Relaxed structures from a DFT study of a Si dangling bond (backed by three Si) near the interface of HfO2/SiO2 on Si(001) (model 2)

They can include metastable forms and reference structures, such as a clean host or a free molecule. Learned potentials proposed many of the starting structures, and made any amorphous part.

A periodic cell (H3Hf33O130Si122, charge -1), relaxed in HSE06:
288
Lattice="10.8885 0 0 0 10.8885 0 -0.2638 -0.329 39.0348" pbc="T T T"
O 7.946 7.981 0.221
O 2.729 8.063 0.292
O 2.664 2.574 0.387
Si 9.053 3.523 0.483
Si 1.64 6.89 0.634
Si 9.011 9.173 0.588
Si 7.451 1.717 0.658
Si 6.862 6.85 0.714
Si 1.541 1.453 0.779
Si 3.753 3.699 0.831
Si 3.834 9.184 0.77
Si 10.762 8.015 1.764
Si 5.494 2.517 1.853
Si 10.69 2.575 1.927
Si 8.07 5.169 1.879
Si 8.088 10.778 2.045
Si 2.611 5.3 2.092
Si 5.37 8.02 2.093
Si 2.657 10.734 2.054
Si 9.438 6.611 3.197
Si 4.099 1.21 3.306
Si 1.18 3.915 3.333
Si 6.702 3.927 3.31
Si 1.213 9.334 3.276
Si 9.534 1.148 3.38
Si 4.018 6.623 3.418
Si 6.703 9.435 3.396
Si 8.097 2.548 4.635
Si 2.654 2.566 4.624
Si 8.105 7.99 4.622
Si 5.356 5.234 4.729
Si 10.755 5.302 4.673
Si 2.597 8.002 4.666
Si 10.829 10.664 4.732
Si 5.345 10.75 4.757
Si 1.321 1.18 6.012
Si 6.745 1.222 6.048
Si 9.419 3.914 6.027
Si 1.255 6.635 6.031
Si 6.738 6.633 6.011
Si 3.959 9.356 6.046
Si 3.974 3.901 6.065
Si 9.439 9.321 6.056
Si 10.821 2.544 7.349
Si 5.375 2.561 7.409
Si 2.615 5.282 7.396
Si 8.072 5.275 7.391
Si 5.35 7.98 7.365
Si 10.802 7.975 7.411
Si 2.631 10.721 7.415
Si 8.077 10.715 7.39
Si 4.017 1.183 8.742
Si 9.454 1.197 8.726
Si 1.264 3.907 8.739
Si 6.71 9.334 8.73
Si 6.727 3.933 8.777
Si 3.987 6.638 8.758
Si 9.435 6.617 8.755
Si 1.264 9.349 8.766
Si 2.66 2.559 10.07
Si 8.136 2.583 10.11
Si 10.777 5.247 10.103
Si 5.348 5.284 10.126
Si 2.635 8.004 10.137
Si 8.073 7.98 10.1
Si 5.36 10.693 10.083
Si 10.754 10.688 10.096
Si 1.264 1.184 11.355
Si 6.762 1.168 11.375
Si 1.226 6.616 11.444
Si 4.011 3.894 11.473
Si 6.727 6.635 11.485
Si 9.396 9.334 11.497
Si 4.018 9.371 11.496
Si 9.47 3.936 11.554
Si 5.444 2.492 12.747
Si 2.584 10.768 12.748
Si 0.02 2.515 12.801
Si 2.599 5.267 12.777
Si 10.739 7.939 12.844
Si 8.033 10.739 12.826
Si 8.044 5.29 12.912
Si 5.419 8.03 12.856
Si 3.969 1.247 14.075
Si 9.491 1.178 14.106
Si 4.002 6.62 14.079
Si 1.258 9.355 14.08
Si 1.369 3.85 14.223
Si 6.726 3.807 14.226
Si 9.341 6.686 14.342
Si 6.663 9.476 14.306
Si 4.954 4.887 15.298
Si 2.808 8.166 15.349
Si 3.387 3.109 15.407
Si 10.534 4.93 15.37
Si 10.648 10.531 15.423
Si 8.379 2.659 15.528
Si 4.874 10.535 15.522
Si 8.28 8.458 15.678
O 9.421 3.859 15.898
O 3.869 9.293 15.89
O 9.529 9.462 16.002
H 0.407 0.272 16.607
O 2.093 7.462 16.635
H 5.252 5.236 16.717
O 0.423 5.35 16.721
O 8.058 1.895 16.939
O 5.058 0.388 16.978
O 3.797 2.7 16.981
O 7.569 8.32 17.175
Si 1.187 6.481 17.514
Si 4.651 1.673 17.887
O 0.034 7.372 18.21
Si 7.612 1.455 18.43
O 2.124 5.635 18.54
O 7.588 10.706 18.508
O 6.085 2.051 18.59
Si 7.579 9.095 18.6
O 3.596 1.48 19.137
O 3.909 7.411 19.08
O 8.877 8.579 19.439
O 4.129 9.943 19.398
O 6.319 8.547 19.498
O 8.644 2.026 19.551
Si 10.346 7.901 19.603
Si 3.068 6.179 19.712
Si 4.747 8.538 19.872
Si 3.629 0.323 20.23
O 4.16 5.153 20.274
O 0.56 8.785 20.315
O 10.469 3.791 20.585
O 9.97 6.594 20.556
Si 9.644 2.388 20.808
O 6.766 5.798 20.774
O 2.019 6.577 20.914
O 2.222 -0.111 20.959
O 10.728 1.144 21
Si 5.407 5.108 21.299
O 4.244 8.369 21.424
O 4.588 0.667 21.469
O 5.571 3.562 21.692
Hf 8.256 6.72 21.67
Hf 1.955 8.512 21.727
Hf 0.237 5.244 21.826
O 6.992 10.475 21.763
Si 1.012 0.548 21.929
O 8.782 2.435 22.189
O 9.096 8.657 22.273
Si 5.677 0.211 22.529
O 6.814 7.948 22.637
Si 7.683 9.347 22.708
O 0.682 10.025 22.71
O 9.185 5.457 22.779
O 5.074 5.749 22.811
O 1.647 1.598 22.932
O 0.575 7.364 22.985
O -0.015 3.739 23.094
O 2.029 5.027 23.137
O 6.047 1.482 23.476
O 2.918 8.187 23.528
Hf 5.401 3.538 23.628
Hf 4.919 7.725 23.635
O 5.359 9.967 23.672
Hf 9.11 3.322 23.931
Hf 10.388 8.856 24.049
Hf 1.611 3.201 24.138
O 8.064 10.012 24.131
O 3.676 2.822 24.33
O 7.198 3.981 24.28
Hf 1.963 6.565 24.478
O 8.966 7.718 24.985
Hf 6.677 0.397 25.247
O -0.131 2.413 25.219
O 3.821 6.558 25.189
O 8.268 1.858 25.276
O 6.147 7.522 25.288
O 0.662 5.228 25.376
O 0.056 10.246 25.447
O 0.662 7.826 25.618
O 5.222 4.381 25.866
O 9.098 4.487 25.91
O 5.827 1.973 26.143
Hf 9.982 6.341 26.139
O 2.043 3.332 26.157
Hf 9.808 0.836 26.31
Hf 3.925 2.755 26.434
Hf 7.175 3.607 26.405
Hf 7.522 8.564 26.431
O 5.706 10.048 26.454
O 8.212 10.497 26.568
Hf 5.176 6.303 26.774
Hf 0.225 3.706 27.04
O 3.098 8.804 27.235
Hf 1.202 9.429 27.189
O 3.35 0.987 27.28
O 6.848 5.235 27.536
O 8.981 7.564 27.482
O 9.739 2.327 27.697
O 6.297 7.777 27.834
O 0.074 0.067 27.901
O 10.695 5.535 27.877
Hf 4.49 10.135 28.148
O 7.237 2.801 28.308
O 3.874 3.514 28.336
O 3.837 6.216 28.262
O 0.749 7.996 28.482
O 1.116 2.726 28.55
O 6.461 10.13 29.081
Hf 2.903 1.906 29.198
O 2.318 10.031 29.215
Hf 9.923 7.119 29.314
Hf 2.723 7.73 29.293
O 4.613 0.847 29.446
Hf 10.519 1.38 29.475
Hf 7.171 4.494 29.532
Hf 6.614 1.277 29.588
O 4.47 8.617 29.641
O 8.621 0.769 29.663
O 8.873 5.447 29.77
Hf 6.421 8.143 29.873
Hf 4.138 4.795 30.031
O 5.942 6.039 29.992
O 8.553 8.431 30.081
O 5.658 3.205 30.269
O 1.518 1.252 30.511
O 2.721 6.054 30.536
O 2.904 3.284 30.827
O 10.506 10.496 30.827
O -0.159 6.433 31.014
O 10.5 2.835 31.065
O 1.812 8.233 31.108
Hf 1.637 10.201 31.222
Hf 8.525 10.329 31.288
O 7.856 3.792 31.364
O 7.018 1.107 31.523
Hf 9.705 4.711 31.591
O 6.789 9.183 31.678
Hf 1.389 2.726 32.052
O 4.963 4.764 32.14
O 3.387 10.383 32.082
Hf 6.146 2.888 32.333
Hf 1.55 6.534 32.279
O 0.806 4.585 32.487
O 5.365 7.445 32.627
O 1.159 0.748 32.937
O 4.685 1.631 32.852
Si 6.192 8.747 33.139
Si 4.751 6.021 33.18
Si 4.208 0.161 33.288
O 9.012 5.364 33.292
O 8.845 10.35 33.251
O 3.184 6.234 33.369
O 0.586 7.6 33.617
O 5.338 9.974 33.745
O 6.545 3.335 34.192
O 7.41 8.427 34.158
O 1.597 2.635 34.392
Si 1.699 0.941 34.459
O 5.624 5.773 34.497
O 3.194 0.383 34.567
Si 8.543 9.534 34.628
Si 9.246 5.142 34.868
O 10.204 3.822 35.004
Si 0.04 7.646 35.123
Si 6.392 4.549 35.23
O 9.92 8.91 35.225
O 10.025 6.372 35.527
Si 0.804 3.575 35.557
O 0.811 0.398 35.668
O 7.877 4.975 35.688
O 1.627 4.914 35.788
O 7.878 10.36 35.857
O 1.331 7.541 36.127
O 5.474 4.271 36.517
Si 1.933 6.173 36.789
O 0.74 2.657 36.87
O 9.538 1.029 37.041
Si 0.242 1.118 37.028
O 3.549 6.178 36.96
Si 8.35 -0.038 37.332
Si 4.686 5.186 37.593
O 7.148 0.673 38.156
O 1.145 5.894 38.183
O 8.998 9.627 38.198
O 0.852 0.469 38.358
O 5.761 6.054 38.417
O 3.931 4.109 38.497
H 4.191 9.441 38.587

A periodic cell (H7Hf66O260Si244, charge +1), relaxed in HSE06:
577
Lattice="10.8885 10.8885 0 -10.8885 10.8885 0 -0.2638 -0.329 39.0348" pbc="T T T"
O -2.932 7.971 0.194
O 7.964 7.979 0.207
O 2.732 8.068 0.28
O 2.742 18.955 0.28
O -8.216 13.459 0.353
O 2.664 13.468 0.385
Si 1.647 6.889 0.604
Si 6.803 6.924 0.642
Si -1.863 9.154 0.557
Si 9.027 9.183 0.56
Si 7.363 12.513 0.644
Si 1.654 17.782 0.607
Si -1.909 3.435 0.731
Si -4.047 6.869 0.672
Si -7.038 9.182 0.747
Si 3.838 9.189 0.733
Si -9.31 12.308 0.726
Si 1.612 12.283 0.722
Si -3.624 12.409 0.692
Si -7.154 14.603 0.8
Si 3.759 14.601 0.811
Si -2.041 14.191 1.165
Si -0.115 8.009 1.747
Si -0.104 18.922 1.739
Si -2.859 5.232 1.912
Si -5.465 13.384 1.873
Si 5.476 13.403 1.862
Si -2.861 16.207 1.916
Si -0.111 2.524 1.959
Si -8.221 10.719 2.034
Si 8.098 10.759 2.046
Si -0.05 13.388 2.029
Si 2.611 5.306 2.074
Si -5.519 8.015 2.083
Si 5.361 8.045 2.086
Si -2.806 10.697 2.072
Si 2.683 10.716 2.057
Si 2.629 16.201 2.074
Si -1.424 6.621 3.203
Si -1.392 17.545 3.218
Si 1.207 3.931 3.345
Si 1.224 9.321 3.259
Si -6.812 12.063 3.328
Si 4.109 12.086 3.313
Si -4.163 14.746 3.303
Si 6.7 14.801 3.325
Si 1.222 20.228 3.266
Si 4.031 6.616 3.393
Si -4.201 9.393 3.426
Si 6.708 9.433 3.398
Si -1.387 11.994 3.411
Si 9.527 12.031 3.39
Si 1.243 14.843 3.378
Si 4.028 17.509 3.413
Si -2.768 7.975 4.642
Si 2.687 13.448 4.649
Si -8.224 13.453 4.636
Si -2.767 18.893 4.635
Si -0.124 5.301 4.682
Si 2.614 7.996 4.662
Si -0.024 10.65 4.74
Si -2.78 13.413 4.687
Si 8.103 13.436 4.659
Si -5.494 16.14 4.712
Si 5.371 16.129 4.733
Si -0.12 16.195 4.694
Si 2.605 18.893 4.662
Si -0.04 21.562 4.73
Si -5.543 10.735 4.772
Si 5.355 10.745 4.766
Si -1.457 3.917 6.038
Si -4.137 6.626 6.028
Si 1.271 6.635 6.028
Si 3.967 9.352 6.047
Si -9.557 12.072 6.022
Si 1.337 12.07 6.021
Si -6.877 14.785 6.048
Si -1.452 14.807 6.044
Si -4.121 17.524 6.016
Si 1.272 17.533 6.04
Si -6.929 9.348 6.059
Si -1.436 9.32 6.059
Si -4.151 12.088 6.074
Si 6.75 12.105 6.061
Si 4.001 14.793 6.077
Si -1.429 20.224 6.06
Si -0.055 2.546 7.36
Si -2.803 5.273 7.408
Si 2.644 5.284 7.386
Si -5.531 7.977 7.377
Si -0.068 7.975 7.418
Si 5.359 7.978 7.369
Si -8.25 10.719 7.426
Si -2.797 10.706 7.405
Si 2.643 10.715 7.424
Si 8.09 10.716 7.4
Si -0.052 13.43 7.363
Si 5.39 13.449 7.426
Si -5.503 13.45 7.425
Si -2.803 16.165 7.407
Si 2.631 16.172 7.403
Si -0.074 18.87 7.42
Si 1.288 3.91 8.734
Si -4.168 9.329 8.74
Si 6.723 9.332 8.733
Si -1.423 12.083 8.735
Si 4.027 12.07 8.749
Si 9.466 12.087 8.734
Si 1.28 14.798 8.745
Si -1.44 6.621 8.762
Si 4.002 6.637 8.762
Si 1.277 9.347 8.775
Si -6.865 12.071 8.751
Si -4.15 14.822 8.787
Si 6.74 14.821 8.79
Si -1.44 17.511 8.764
Si 3.999 17.526 8.769
Si 1.275 20.239 8.778
Si -0.089 5.252 10.104
Si -2.806 7.978 10.114
Si 2.649 8.002 10.145
Si -5.516 10.695 10.091
Si -0.123 10.686 10.105
Si 5.372 10.691 10.088
Si -8.219 13.449 10.08
Si 2.67 13.447 10.08
Si -2.74 13.471 10.12
Si 8.149 13.47 10.122
Si -0.096 16.14 10.111
Si -5.528 16.174 10.136
Si 5.36 16.173 10.138
Si -2.808 18.868 10.113
Si 2.646 18.893 10.148
Si -0.125 21.577 10.106
Si -9.617 12.074 11.359
Si -4.117 12.059 11.38
Si 1.272 12.073 11.359
Si 6.771 12.057 11.379
Si -4.154 6.636 11.496
Si 1.239 6.621 11.452
Si -1.485 9.337 11.505
Si -6.86 9.373 11.503
Si 4.029 9.37 11.501
Si -6.867 14.785 11.48
Si 4.021 14.784 11.481
Si -4.154 17.525 11.496
Si 1.237 17.51 11.454
Si -1.486 20.226 11.505
Si -1.402 3.939 11.554
Si -1.407 14.827 11.558
Si 0.031 2.513 12.807
Si 2.61 5.27 12.784
Si -2.85 10.743 12.836
Si 8.038 10.742 12.836
Si -8.296 10.773 12.753
Si 2.593 10.771 12.752
Si -5.435 13.382 12.755
Si 0.03 13.4 12.807
Si 5.454 13.38 12.753
Si 2.61 16.158 12.784
Si -2.83 5.294 12.917
Si -0.14 7.941 12.852
Si -5.462 8.031 12.868
Si 5.426 8.031 12.869
Si -2.832 16.183 12.92
Si -0.142 18.83 12.853
Si -1.391 1.181 14.108
Si 4.008 6.622 14.091
Si 1.268 9.358 14.08
Si -6.911 12.137 14.075
Si -1.391 12.069 14.109
Si 3.977 12.135 14.075
Si 4.007 17.51 14.09
Si 1.267 20.247 14.08
Si 1.387 3.843 14.223
Si -4.15 14.699 14.228
Si 1.386 14.731 14.223
Si 6.74 14.698 14.225
Si -1.537 6.689 14.348
Si -4.219 9.479 14.311
Si 6.669 9.479 14.312
Si -1.537 17.578 14.349
Si -5.92 15.779 15.304
Si 4.969 15.778 15.301
Si -0.339 4.929 15.368
Si -8.081 8.168 15.363
Si 2.808 8.168 15.363
Si -0.23 10.535 15.426
Si -7.488 13.997 15.413
Si 3.401 13.997 15.412
Si -0.339 15.817 15.369
Si -0.23 21.424 15.426
Si -2.501 2.66 15.537
Si -6.009 10.539 15.53
Si 4.879 10.539 15.531
Si -2.501 13.548 15.538
Si -2.601 8.461 15.687
Si 8.288 8.462 15.688
O -1.456 3.86 15.887
O -7.012 9.294 15.881
O 3.876 9.293 15.883
O -1.456 14.749 15.889
O -1.347 9.464 15.99
O -1.348 20.353 15.991
O 2.077 7.478 16.637
H -10.467 11.17 16.604
H 0.422 11.169 16.604
O 2.077 18.367 16.637
O 0.452 5.348 16.703
H -5.612 16.131 16.718
H 5.278 16.129 16.715
O 0.452 16.237 16.703
O -2.831 12.785 16.935
O 8.057 12.786 16.935
O -5.833 11.288 16.973
O 5.055 11.288 16.973
O -7.092 13.591 16.979
O 3.797 13.591 16.978
O -3.318 8.325 17.168
O 7.571 8.325 17.169
Si 1.187 6.481 17.525
Si 1.187 17.37 17.525
Si -6.239 12.567 17.898
Si 4.65 12.567 17.898
O 0.015 7.348 18.211
O 0.016 18.236 18.212
Si -3.277 12.346 18.435
Si 7.611 12.346 18.434
O 2.137 5.637 18.531
O -3.313 10.709 18.492
O 7.575 10.71 18.491
O 2.137 16.525 18.531
Si -3.311 9.099 18.604
Si 7.577 9.1 18.604
O -4.801 12.949 18.582
O 6.087 12.95 18.582
O -6.988 7.424 19.073
O 3.9 7.425 19.073
O -7.296 12.373 19.137
O 3.592 12.373 19.136
O -2.002 8.599 19.422
O -6.745 9.956 19.392
O 4.145 9.957 19.391
O -2 19.49 19.421
O -2.241 2.025 19.543
O -4.571 8.542 19.489
O 6.318 8.542 19.489
O -2.24 12.914 19.544
Si -0.55 7.896 19.607
Si -0.55 18.785 19.608
Si 3.073 6.186 19.712
Si 3.073 17.073 19.712
Si -6.143 8.544 19.87
Si 4.746 8.545 19.87
Si -7.262 11.213 20.233
Si 3.627 11.214 20.233
O 4.174 5.164 20.259
O 0.566 8.776 20.301
O 4.174 16.051 20.26
O 0.567 19.664 20.301
O -0.425 3.798 20.572
O -0.935 6.598 20.564
O -0.425 14.688 20.572
O -0.936 17.487 20.565
Si -1.244 2.395 20.807
O -4.113 5.798 20.776
Si -1.243 13.284 20.807
O -4.112 16.686 20.777
O 2.019 6.571 20.909
O -8.672 10.774 20.948
O 2.217 10.774 20.948
O 2.018 17.459 20.909
O -0.16 1.15 20.997
O -0.16 12.04 20.998
Si -5.475 15.999 21.294
Si 5.413 15.999 21.294
O -6.649 8.374 21.418
O 4.24 8.374 21.418
O -6.31 11.562 21.473
O 4.579 11.563 21.473
Hf -2.634 6.708 21.701
Hf 1.952 8.51 21.726
O -5.319 14.452 21.682
O 5.57 14.452 21.682
Hf -2.634 17.596 21.703
Hf 1.952 19.398 21.726
Hf 0.239 5.239 21.827
O -3.908 10.472 21.751
O 6.981 10.472 21.75
Hf 0.24 16.128 21.827
Si -9.879 11.434 21.923
Si 1.01 11.435 21.923
O -2.115 2.442 22.18
O -2.115 13.331 22.18
O -1.799 8.654 22.262
O -1.799 19.542 22.263
Si -5.216 11.101 22.526
Si 5.673 11.101 22.526
O -4.078 7.948 22.641
O 6.811 7.949 22.641
Si -3.21 9.35 22.699
Si 7.678 9.35 22.698
O -10.213 10.02 22.697
O 0.675 10.02 22.697
O -1.693 5.443 22.802
O -5.814 5.751 22.805
O 5.074 5.752 22.805
O -1.692 16.331 22.804
O -9.233 12.473 22.929
O 1.657 12.473 22.93
O 0.57 7.363 22.98
O 0.57 18.251 22.98
O -0.008 3.717 23.073
O 2.024 5.025 23.134
O -0.007 14.605 23.072
O 2.025 15.914 23.135
O -7.973 8.183 23.525
O 2.915 8.183 23.525
O -4.839 12.371 23.471
O 6.05 12.372 23.471
Hf -5.972 7.723 23.635
Hf 4.916 7.724 23.634
Hf -5.485 14.424 23.618
Hf 5.404 14.424 23.618
O -5.529 9.969 23.672
O 5.36 9.969 23.672
Hf -1.776 3.326 23.922
Hf -1.775 14.216 23.922
Hf -0.509 8.858 24.04
Hf -0.508 19.747 24.04
Hf 1.613 3.192 24.128
O -2.818 10.021 24.117
O 8.07 10.021 24.116
Hf 1.613 14.08 24.128
O -3.692 3.982 24.277
O -7.21 13.706 24.322
O 3.679 13.707 24.323
O -3.692 14.871 24.276
Hf 1.957 6.563 24.475
Hf 1.958 17.451 24.476
O -1.932 7.72 24.979
O -1.932 18.609 24.98
O -0.133 2.414 25.211
O 3.815 6.555 25.187
Hf -4.211 11.285 25.24
Hf 6.677 11.285 25.239
O -0.132 13.304 25.211
O 3.815 17.443 25.189
O -4.747 7.517 25.288
O 6.141 7.517 25.287
O -2.623 12.748 25.268
O 8.265 12.747 25.268
O 0.648 5.229 25.367
O 0.055 10.247 25.434
O 0.648 16.118 25.367
O 0.056 21.136 25.434
O 0.655 7.827 25.616
O 0.655 18.716 25.616
O -1.795 4.483 25.911
O -5.669 15.267 25.861
O 5.22 15.267 25.863
O -1.795 15.372 25.911
O 2.041 3.336 26.147
Hf -0.918 6.34 26.13
O -5.062 12.856 26.145
O 5.827 12.857 26.144
O 2.042 14.226 26.147
Hf -0.918 17.229 26.13
Hf -1.084 0.835 26.295
Hf -1.083 11.724 26.294
Hf -3.715 3.604 26.4
Hf -3.373 8.564 26.428
Hf 7.514 8.564 26.427
Hf -6.965 13.642 26.42
Hf 3.924 13.643 26.421
Hf -3.716 14.492 26.398
O -5.181 10.044 26.453
O 5.706 10.044 26.451
O -2.678 10.494 26.559
O 8.21 10.494 26.559
Hf -5.718 6.298 26.768
Hf 5.169 6.298 26.766
Hf 0.219 3.708 27.025
Hf 0.22 14.597 27.025
O -7.797 8.8 27.236
O 3.09 8.801 27.235
Hf -9.695 9.422 27.17
Hf 1.192 9.42 27.17
O -7.544 11.872 27.271
O 3.347 11.874 27.273
O -4.048 5.231 27.538
O -1.914 7.564 27.48
O -4.048 16.12 27.536
O -1.915 18.452 27.481
O -1.156 2.323 27.686
O -1.154 13.212 27.687
O -4.598 7.775 27.834
O 6.288 7.775 27.832
O 0.067 0.06 27.891
O -0.201 5.539 27.871
O 0.068 10.949 27.89
O -0.199 16.428 27.872
Hf -6.402 10.134 28.138
Hf 4.486 10.134 28.137
O 3.83 6.212 28.264
O -3.653 13.69 28.309
O 7.232 13.69 28.311
O -7.019 14.4 28.327
O 3.871 14.402 28.328
O 3.832 17.102 28.265
O 1.109 2.725 28.536
O 0.745 7.997 28.48
O 1.11 13.615 28.537
O 0.746 18.887 28.481
O -4.425 10.128 29.085
O 6.462 10.128 29.081
O -8.571 10.033 29.213
O 2.315 10.03 29.214
Hf -7.993 12.791 29.177
Hf 2.898 12.794 29.179
Hf -0.967 7.113 29.3
Hf -8.168 7.73 29.285
Hf 2.719 7.729 29.285
Hf -0.967 18.003 29.3
O -6.281 11.735 29.438
O 4.605 11.732 29.443
Hf -0.376 1.38 29.452
Hf -3.725 4.495 29.527
Hf -0.374 12.269 29.451
Hf -3.724 15.385 29.524
O -6.423 8.619 29.642
O 4.464 8.619 29.64
Hf -4.284 12.165 29.578
Hf 6.602 12.165 29.581
O -2.273 11.659 29.664
O 8.612 11.66 29.666
O -2.022 5.443 29.768
O -2.02 16.332 29.767
Hf -4.474 8.141 29.864
Hf 6.411 8.14 29.862
Hf 4.131 4.796 30.014
O -4.954 6.04 29.996
O 5.934 6.039 29.994
Hf 4.132 15.687 30.016
O -2.338 8.432 30.078
O -2.341 19.318 30.08
O -5.24 14.097 30.266
O 5.646 14.097 30.27
O 2.718 6.054 30.54
O -9.383 12.143 30.494
O 1.507 12.144 30.495
O 2.716 16.943 30.539
O 2.895 3.286 30.813
O -0.386 10.488 30.817
O 10.501 10.486 30.814
O 2.896 14.176 30.815
O -0.395 2.848 31.042
O -0.168 6.428 31.013
O -0.393 13.74 31.04
O -0.169 17.319 31.014
O 1.805 8.23 31.108
O 1.806 19.119 31.108
Hf -9.257 10.199 31.195
Hf 1.631 10.198 31.194
Hf -2.364 10.314 31.255
Hf 8.523 10.31 31.253
O -3.047 3.798 31.373
O -3.044 14.689 31.371
O -3.894 11.998 31.517
O 6.99 11.998 31.519
Hf -1.198 4.709 31.583
Hf -1.196 15.599 31.583
O -4.102 9.172 31.687
O 6.775 9.176 31.681
Hf 1.38 2.731 32.022
Hf 1.381 13.622 32.022
O -7.518 10.393 32.085
O 3.363 10.394 32.093
O -5.938 15.652 32.146
O 4.951 15.655 32.148
Hf 1.542 6.528 32.264
Hf -4.754 13.769 32.315
Hf 6.13 13.766 32.32
Hf 1.543 17.418 32.265
O 0.791 4.581 32.497
O 0.792 15.47 32.499
O -5.538 7.449 32.662
O 5.341 7.446 32.652
O -9.752 11.649 32.921
O 1.13 11.658 32.926
O -6.225 12.532 32.88
O 4.66 12.528 32.895
Si -4.711 8.759 33.144
Si 6.169 8.754 33.137
Si -6.156 6.02 33.185
Si 4.73 6.017 33.181
O 8.854 10.341 33.23
O -2.031 10.352 33.235
O -1.884 5.367 33.301
Si -6.7 11.056 33.29
Si 4.181 11.052 33.302
O -1.882 16.249 33.305
O 3.162 6.223 33.388
O 3.165 17.119 33.385
O 0.567 7.593 33.615
O 0.569 18.477 33.62
O -5.566 9.986 33.753
O 5.314 9.977 33.758
O 7.386 8.443 34.171
O -3.501 8.463 34.192
O -4.323 14.212 34.184
O 6.561 14.214 34.187
O 1.587 2.63 34.403
Si -9.214 11.827 34.435
Si 1.666 11.834 34.441
O 1.593 13.524 34.415
O -5.29 5.761 34.514
O 5.604 5.762 34.507
Si 8.541 9.535 34.595
Si -2.339 9.552 34.604
O -7.727 11.258 34.574
O 3.147 11.251 34.584
Si -1.654 5.144 34.868
Si -1.65 16.032 34.871
O -0.705 3.817 35.035
O -0.699 14.706 35.046
Si 0.02 7.642 35.11
Si 0.022 18.531 35.115
Si -4.496 4.54 35.209
O -0.985 8.908 35.241
Si -4.492 15.428 35.202
O -0.991 19.791 35.235
Si 0.795 3.568 35.544
O -0.869 6.366 35.546
O -10.131 11.294 35.642
O 0.731 11.318 35.647
Si 0.804 14.468 35.55
O -0.868 17.253 35.551
O -3.02 4.975 35.703
O -3.017 15.859 35.707
O 1.623 4.904 35.784
O -2.955 10.435 35.844
O 7.901 10.4 35.83
O 1.63 15.804 35.785
O 1.313 7.546 36.13
O 1.314 18.44 36.135
O -5.403 15.138 36.509
O 5.484 15.138 36.516
Si 1.917 6.173 36.755
Si 1.926 17.07 36.762
O 0.733 2.663 36.882
O 0.739 13.573 36.899
Si 0.236 1.124 37.003
O 3.535 6.178 36.951
Si 0.235 12.039 37.015
O 3.542 17.072 36.96
O -1.361 1.075 37.118
O -1.363 12.011 37.181
Si -2.525 10.885 37.322
Si 8.35 10.865 37.3
Si 4.681 5.184 37.537
Si 4.683 16.07 37.551
O 7.125 11.559 38.132
O 1.147 5.885 38.171
O 8.985 9.642 38.184
O -1.901 9.658 38.203
O -3.758 11.582 38.154
O 1.147 16.777 38.175
O -10.025 11.337 38.325
O 0.872 11.343 38.325
H -1.798 3.496 38.384
O -5.133 6.051 38.396
O 5.758 6.074 38.364
O 3.968 4.122 38.5
O 3.942 15.001 38.489
H -6.671 9.445 38.574
H 4.198 9.451 38.557
